Relaxed structures from a DFT study of N2O adsorbed on bare Co(0001)

They can include metastable forms and reference structures, such as a clean host or a free molecule. Learned potentials proposed many of the starting structures, and made any amorphous part.

A slab (Co64N2O, net moment 115.3 μB), relaxed in r2SCAN+rVV10 with the first 32 atoms held:
67
Lattice="9.8533 0 0 -4.9267 8.5332 0 0 0 23" pbc="T T F"
Co 0 1.422 5
Co 2.463 1.422 5
Co 4.927 1.422 5
Co 7.39 1.422 5
Co -1.232 3.555 5
Co 1.232 3.555 5
Co 3.695 3.555 5
Co 6.158 3.555 5
Co -2.463 5.689 5
Co 0 5.689 5
Co 2.463 5.689 5
Co 4.927 5.689 5
Co -3.695 7.822 5
Co -1.232 7.822 5
Co 1.232 7.822 5
Co 3.695 7.822 5
Co 1.232 0.711 7.001
Co 3.695 0.711 7.001
Co 6.158 0.711 7.001
Co 8.622 0.711 7.001
Co 0 2.844 7.001
Co 2.463 2.844 7.001
Co 4.927 2.844 7.001
Co 7.39 2.844 7.001
Co -1.232 4.978 7.001
Co 1.232 4.978 7.001
Co 3.695 4.978 7.001
Co 6.158 4.978 7.001
Co -2.463 7.111 7.001
Co 0 7.111 7.001
Co 2.463 7.111 7.001
Co 4.927 7.111 7.001
Co -0.049 1.435 9.113
Co 2.415 1.441 9.069
Co 4.888 1.446 9.052
Co 7.36 1.438 9.072
Co -1.267 3.573 9.06
Co 1.186 3.569 9.066
Co 3.652 3.575 9.06
Co 6.119 3.577 9.052
Co -2.506 5.71 9.053
Co -0.041 5.709 9.053
Co 2.427 5.71 9.052
Co 4.886 5.712 9.052
Co -1.274 7.844 9.056
Co 1.186 7.841 9.055
Co -3.735 7.851 9.064
Co 3.656 7.856 9.072
Co 3.672 0.721 10.973
Co 6.115 0.721 10.976
Co 2.463 2.881 10.983
Co 4.895 2.856 10.979
Co 7.339 2.884 10.971
Co -1.265 5 10.972
Co 1.195 5.007 10.973
Co 3.657 5.001 10.98
Co 6.13 5 10.979
Co -2.494 7.127 10.974
Co -0.039 7.125 10.98
Co 2.418 7.124 10.977
Co 4.903 7.106 10.971
Co 1.245 0.714 11.068
Co 8.518 0.692 11.129
Co -0.028 2.911 11.06
N 0.208 1.581 12.395
N 8.99 0.971 12.911
O 8.733 0.831 14.074

A slab (Co64N2O, net moment 115.5 μB), relaxed in r2SCAN+rVV10 with the first 32 atoms held:
67
Lattice="9.8533 0 0 -4.9267 8.5332 0 0 0 23" pbc="T T F"
Co 0 1.422 5
Co 2.463 1.422 5
Co 4.927 1.422 5
Co 7.39 1.422 5
Co -1.232 3.555 5
Co 1.232 3.555 5
Co 3.695 3.555 5
Co 6.158 3.555 5
Co -2.463 5.689 5
Co 0 5.689 5
Co 2.463 5.689 5
Co 4.927 5.689 5
Co -3.695 7.822 5
Co -1.232 7.822 5
Co 1.232 7.822 5
Co 3.695 7.822 5
Co 1.232 0.711 7.001
Co 3.695 0.711 7.001
Co 6.158 0.711 7.001
Co 8.622 0.711 7.001
Co 0 2.844 7.001
Co 2.463 2.844 7.001
Co 4.927 2.844 7.001
Co 7.39 2.844 7.001
Co -1.232 4.978 7.001
Co 1.232 4.978 7.001
Co 3.695 4.978 7.001
Co 6.158 4.978 7.001
Co -2.463 7.111 7.001
Co 0 7.111 7.001
Co 2.463 7.111 7.001
Co 4.927 7.111 7.001
Co 7.35 1.446 9.047
Co -1.267 3.577 9.046
Co -0.036 5.711 9.04
Co -3.73 7.845 9.045
Co -1.267 7.842 9.042
Co 3.659 7.84 9.047
Co -0.038 1.443 9.051
Co 2.43 1.451 9.062
Co 4.892 1.452 9.054
Co 1.203 3.574 9.06
Co 3.656 3.572 9.069
Co 6.116 3.597 9.107
Co -2.515 5.701 9.074
Co 2.437 5.705 9.054
Co 4.905 5.691 9.106
Co 1.194 7.843 9.055
Co 1.193 0.727 10.969
Co 3.665 0.69 10.961
Co 6.136 0.722 10.97
Co 8.592 0.728 10.979
Co 7.377 2.845 10.967
Co -0.038 2.854 10.967
Co -1.246 4.985 10.962
Co 1.168 5.014 10.959
Co -2.496 7.15 10.964
Co -0.026 7.132 10.975
Co 2.431 7.139 10.969
Co 4.889 7.15 10.967
Co 2.379 2.836 11.063
Co 4.928 2.816 11.052
Co 3.636 5.042 11.052
Co 6.183 5.026 11.167
O 3.664 3.563 12.177
N 6.165 5.026 13.026
N 6.158 5.025 14.134

A slab (Co64N2O, net moment 103.6 μB), relaxed in rev-vdW-DF2 with the first 32 atoms held:
67
Lattice="9.8918 0 0 -4.9459 8.5665 0 0 0 23.0897" pbc="T T F"
Co 0 1.428 5.019
Co 2.473 1.428 5.019
Co 4.946 1.428 5.019
Co 7.419 1.428 5.019
Co -1.237 3.569 5.019
Co 1.237 3.569 5.019
Co 3.709 3.569 5.019
Co 6.182 3.569 5.019
Co -2.473 5.711 5.019
Co 0 5.711 5.019
Co 2.473 5.711 5.019
Co 4.946 5.711 5.019
Co -3.709 7.853 5.019
Co -1.237 7.853 5.019
Co 1.237 7.853 5.019
Co 3.709 7.853 5.019
Co 1.237 0.714 7.028
Co 3.709 0.714 7.028
Co 6.182 0.714 7.028
Co 8.656 0.714 7.028
Co 0 2.855 7.028
Co 2.473 2.855 7.028
Co 4.946 2.855 7.028
Co 7.419 2.855 7.028
Co -1.237 4.997 7.028
Co 1.237 4.997 7.028
Co 3.709 4.997 7.028
Co 6.182 4.997 7.028
Co -2.473 7.139 7.028
Co 0 7.139 7.028
Co 2.473 7.139 7.028
Co 4.946 7.139 7.028
Co 1.241 3.555 9.026
Co -0.001 1.421 9.062
Co 2.477 1.423 9.06
Co 4.953 1.423 9.055
Co 7.432 1.428 9.057
Co -1.223 3.584 9.077
Co 3.714 3.563 9.054
Co 6.194 3.568 9.059
Co -2.445 5.701 9.085
Co -0.001 5.698 9.106
Co 2.488 5.716 9.076
Co 4.961 5.713 9.055
Co -3.707 7.848 9.065
Co -1.233 7.849 9.054
Co 1.252 7.843 9.083
Co 3.707 7.845 9.074
Co 1.231 0.717 11.003
Co 3.705 0.742 10.993
Co 8.649 0.71 11.01
Co 6.195 0.758 11.001
Co 0.013 2.849 10.991
Co 2.484 2.848 10.994
Co 4.956 2.856 11
Co 7.43 2.862 11
Co 1.306 4.929 11.008
Co 3.757 4.977 10.994
Co 6.186 4.992 10.999
Co 4.934 7.133 11.007
Co -2.502 7.153 10.998
Co -0.032 7.235 11.026
Co 2.467 7.141 11.143
Co -1.249 4.987 11.197
N 1.22 6.264 12.294
O -0.826 5.603 12.946
N 0.134 6.585 12.96

A slab (Co64N2O, net moment 106.2 μB), relaxed in vdW-DF2 with the first 32 atoms held:
67
Lattice="10.2031 0 0 -5.1016 8.8362 0 0 0 23.8165" pbc="T T F"
Co 0 1.472 5.178
Co 2.55 1.472 5.178
Co 5.102 1.472 5.178
Co 7.652 1.472 5.178
Co -1.276 3.681 5.178
Co 1.276 3.681 5.178
Co 3.826 3.681 5.178
Co 6.377 3.681 5.178
Co -2.55 5.891 5.178
Co 0 5.891 5.178
Co 2.55 5.891 5.178
Co 5.102 5.891 5.178
Co -3.826 8.1 5.178
Co -1.276 8.1 5.178
Co 1.276 8.1 5.178
Co 3.826 8.1 5.178
Co 1.276 0.736 7.25
Co 3.826 0.736 7.25
Co 6.377 0.736 7.25
Co 8.928 0.736 7.25
Co 0 2.945 7.25
Co 2.55 2.945 7.25
Co 5.102 2.945 7.25
Co 7.652 2.945 7.25
Co -1.276 5.155 7.25
Co 1.276 5.155 7.25
Co 3.826 5.155 7.25
Co 6.377 5.155 7.25
Co -2.55 7.363 7.25
Co 0 7.363 7.25
Co 2.55 7.363 7.25
Co 5.102 7.363 7.25
Co 0.012 1.471 9.344
Co 2.559 1.462 9.341
Co 5.11 1.464 9.347
Co 7.664 1.468 9.328
Co 3.834 3.68 9.333
Co 6.385 3.68 9.335
Co -2.537 5.882 9.349
Co 5.114 5.884 9.345
Co -3.821 8.094 9.345
Co -1.268 8.095 9.332
Co -1.26 3.68 9.387
Co 1.283 3.676 9.384
Co 0.006 5.874 9.377
Co 2.553 5.907 9.377
Co 1.309 8.083 9.363
Co 3.816 8.08 9.376
Co 1.289 0.726 11.34
Co 3.832 0.728 11.343
Co 8.939 0.745 11.319
Co 6.375 0.753 11.326
Co 2.607 2.909 11.331
Co 5.109 2.945 11.341
Co 7.616 2.921 11.325
Co 3.849 5.132 11.324
Co 6.382 5.148 11.341
Co -2.546 7.364 11.341
Co -0.015 7.404 11.308
Co 5.133 7.356 11.334
Co 1.332 5.134 11.442
Co 0.009 2.863 11.481
Co -1.334 5.196 11.486
Co 2.559 7.368 11.545
O -0.009 4.409 12.583
N 2.531 7.374 13.449
N 2.51 7.372 14.566

The free adsorbate (N2O), relaxed in rev-vdW-DF2:
3
N2O
N 1.147 -0.098 0.064
N 0.018 -0.002 0.001
O -1.165 0.1 -0.065

The free adsorbate (N2O), relaxed in vdW-DF2:
3
N2O
N 1.151 -0.099 0.064
N 0.022 -0.002 0.001
O -1.173 0.101 -0.066

A slab (Co64N2O, net moment 104.1 μB), relaxed in rev-vdW-DF2 with the first 32 atoms held:
67
Lattice="9.8918 0 0 -4.9459 8.5665 0 0 0 23.0897" pbc="T T F"
Co 0 1.428 5.019
Co 2.473 1.428 5.019
Co 4.946 1.428 5.019
Co 7.419 1.428 5.019
Co -1.237 3.569 5.019
Co 1.237 3.569 5.019
Co 3.709 3.569 5.019
Co 6.182 3.569 5.019
Co -2.473 5.711 5.019
Co 0 5.711 5.019
Co 2.473 5.711 5.019
Co 4.946 5.711 5.019
Co -3.709 7.853 5.019
Co -1.237 7.853 5.019
Co 1.237 7.853 5.019
Co 3.709 7.853 5.019
Co 1.237 0.714 7.028
Co 3.709 0.714 7.028
Co 6.182 0.714 7.028
Co 8.656 0.714 7.028
Co 0 2.855 7.028
Co 2.473 2.855 7.028
Co 4.946 2.855 7.028
Co 7.419 2.855 7.028
Co -1.237 4.997 7.028
Co 1.237 4.997 7.028
Co 3.709 4.997 7.028
Co 6.182 4.997 7.028
Co -2.473 7.139 7.028
Co 0 7.139 7.028
Co 2.473 7.139 7.028
Co 4.946 7.139 7.028
Co 0.01 1.422 9.059
Co 2.485 1.43 9.073
Co 4.954 1.429 9.071
Co 7.425 1.424 9.06
Co -1.225 3.564 9.058
Co 1.251 3.565 9.073
Co 3.716 3.563 9.067
Co 6.185 3.582 9.103
Co -2.477 5.699 9.07
Co 0.006 5.708 9.06
Co 2.486 5.701 9.071
Co 4.966 5.689 9.104
Co -3.701 7.848 9.057
Co -1.228 7.845 9.058
Co 1.246 7.847 9.065
Co 3.719 7.843 9.06
Co 1.237 0.707 10.996
Co 3.718 0.667 10.997
Co 6.196 0.705 11.002
Co 8.664 0.708 11.008
Co 0.001 2.845 10.998
Co 7.439 2.829 10.994
Co -1.21 4.987 10.991
Co 1.203 5.016 10.999
Co 0.011 7.138 11.005
Co 2.478 7.141 11.002
Co -2.463 7.155 10.988
Co 4.942 7.153 10.993
Co 2.421 2.82 11.081
Co 4.989 2.809 11.074
Co 3.695 5.042 11.07
Co 6.246 5.024 11.153
O 3.699 3.561 12.181
N 6.273 5.027 12.987
N 6.276 5.024 14.105

A slab (Co64N2O, net moment 106.1 μB), relaxed in vdW-DF2 with the first 32 atoms held:
67
Lattice="10.2031 0 0 -5.1016 8.8362 0 0 0 23.8165" pbc="T T F"
Co 0 1.472 5.178
Co 2.55 1.472 5.178
Co 5.102 1.472 5.178
Co 7.652 1.472 5.178
Co -1.276 3.681 5.178
Co 1.276 3.681 5.178
Co 3.826 3.681 5.178
Co 6.377 3.681 5.178
Co -2.55 5.891 5.178
Co 0 5.891 5.178
Co 2.55 5.891 5.178
Co 5.102 5.891 5.178
Co -3.826 8.1 5.178
Co -1.276 8.1 5.178
Co 1.276 8.1 5.178
Co 3.826 8.1 5.178
Co 1.276 0.736 7.25
Co 3.826 0.736 7.25
Co 6.377 0.736 7.25
Co 8.928 0.736 7.25
Co 0 2.945 7.25
Co 2.55 2.945 7.25
Co 5.102 2.945 7.25
Co 7.652 2.945 7.25
Co -1.276 5.155 7.25
Co 1.276 5.155 7.25
Co 3.826 5.155 7.25
Co 6.377 5.155 7.25
Co -2.55 7.363 7.25
Co 0 7.363 7.25
Co 2.55 7.363 7.25
Co 5.102 7.363 7.25
Co 0.013 1.466 9.346
Co 7.66 1.467 9.343
Co -1.261 3.674 9.344
Co 3.837 3.673 9.35
Co 0.009 5.887 9.339
Co -3.814 8.094 9.342
Co -1.263 8.09 9.337
Co 3.838 8.087 9.344
Co 2.567 1.477 9.366
Co 5.113 1.475 9.358
Co 1.295 3.674 9.366
Co 6.381 3.698 9.408
Co -2.558 5.872 9.363
Co 2.569 5.879 9.36
Co 5.127 5.863 9.409
Co 1.287 8.092 9.353
Co 1.276 0.726 11.339
Co 3.839 0.674 11.335
Co 6.398 0.721 11.345
Co -0.001 2.931 11.343
Co 7.683 2.912 11.336
Co -1.242 5.14 11.327
Co 1.234 5.179 11.338
Co -2.539 7.383 11.324
Co 0.013 7.361 11.345
Co 2.558 7.371 11.345
Co 5.098 7.386 11.334
Co 8.938 0.729 11.352
Co 2.481 2.9 11.441
Co 5.168 2.874 11.429
Co 3.803 5.223 11.426
Co 6.463 5.191 11.541
O 3.832 3.672 12.516
N 6.45 5.177 13.466
N 6.44 5.166 14.581
